Relaxed structures: Im-3m W(110) on P63/mmc Hf(0001)

6 cells of W(110) on 5 of Hf(0001), with [1-1-1] along [1-100]; the film is strained by +2.8% and +0.8% in the plane and −1.2% along its normal. The learned potential PET-MAD placed the film on the substrate, for up to three pairs of terminations. DFT then relaxed up to 6 Å on each side of the interface, with the rest of the substrate held and the rest of the film rigid, and the same atoms of each slab alone.

The interface (Hf25W36), relaxed in r2SCAN+rVV10:
61
Lattice="0 5.5126 0 -7.9568 -2.7563 0 0 0 38.4" pbc="T T F"
Hf -6.369 -1.838 7.496
Hf -4.778 0.919 7.496
Hf -1.595 0.919 7.496
Hf -3.186 3.675 7.496
Hf -0.004 3.675 7.496
Hf -4.775 -0.92 9.917
Hf -6.366 1.836 9.917
Hf -3.183 1.836 9.917
Hf -0.001 1.836 9.917
Hf -1.592 4.593 9.917
Hf -6.365 -1.837 12.479
Hf -4.774 0.919 12.479
Hf -1.591 0.919 12.479
Hf -3.183 3.675 12.479
Hf 0 3.675 12.479
Hf -4.769 -0.931 14.944
Hf -7.932 -0.922 14.999
Hf -6.369 1.825 14.957
Hf -3.173 1.853 15.039
Hf -1.598 4.63 14.991
Hf -4.967 0.734 17.441
Hf -6.245 -2.002 17.516
Hf -1.461 1.048 17.503
Hf -3.158 3.777 17.512
Hf -0.121 3.752 17.535
W -7.095 -0.54 19.914
W -7.095 2.201 19.928
W -4.501 -1.417 19.956
W -1.828 0.227 19.991
W -4.389 1.391 19.976
W -1.756 3.04 19.963
W -5.774 0.373 22.146
W -3.121 2.193 22.148
W -5.778 3.131 22.137
W -0.451 4.024 22.143
W -3.114 -0.558 22.151
W -0.459 1.275 22.157
W -4.444 -1.477 24.347
W -7.094 -0.556 24.345
W -1.786 0.36 24.343
W -4.447 1.283 24.344
W -7.094 2.2 24.347
W -1.79 3.12 24.347
W -3.116 -0.556 26.555
W -5.768 0.363 26.555
W -0.464 1.281 26.555
W -3.116 2.2 26.555
W -5.768 3.119 26.555
W -0.464 4.038 26.555
W -4.439 -1.474 28.758
W -7.091 -0.555 28.758
W -1.786 0.363 28.758
W -4.439 1.282 28.758
W -7.091 2.201 28.758
W -1.786 3.12 28.758
W -3.109 -0.556 30.873
W -5.762 0.363 30.873
W -0.457 1.282 30.873
W -3.109 2.201 30.873
W -5.762 3.119 30.873
W -0.457 4.038 30.873

The strained slab of Im-3m W(110) alone (W36), relaxed in r2SCAN+rVV10:
36
Lattice="0 5.5126 0 -7.9568 -2.7563 0 0 0 24" pbc="T T F"
W -4.43 -1.476 6.562
W -7.083 -0.557 6.562
W -1.777 0.361 6.562
W -4.431 1.281 6.563
W -7.083 2.2 6.562
W -1.778 3.119 6.562
W -3.104 -0.558 8.68
W -5.757 0.361 8.679
W -0.452 1.28 8.679
W -3.104 2.199 8.68
W -5.757 3.118 8.68
W -0.452 4.036 8.68
W -4.431 -1.476 10.895
W -7.083 -0.558 10.896
W -1.779 0.361 10.896
W -4.431 1.28 10.895
W -7.083 2.199 10.895
W -1.778 3.117 10.896
W -3.105 -0.558 13.104
W -5.758 0.361 13.104
W -0.453 1.28 13.104
W -3.105 2.199 13.104
W -5.758 3.118 13.104
W -0.453 4.036 13.104
W -4.428 -1.476 15.307
W -7.08 -0.557 15.307
W -1.776 0.362 15.307
W -4.428 1.281 15.307
W -7.08 2.199 15.307
W -1.776 3.118 15.307
W -3.099 -0.557 17.423
W -5.751 0.362 17.423
W -0.447 1.28 17.423
W -3.099 2.199 17.423
W -5.751 3.118 17.423
W -0.447 4.037 17.423
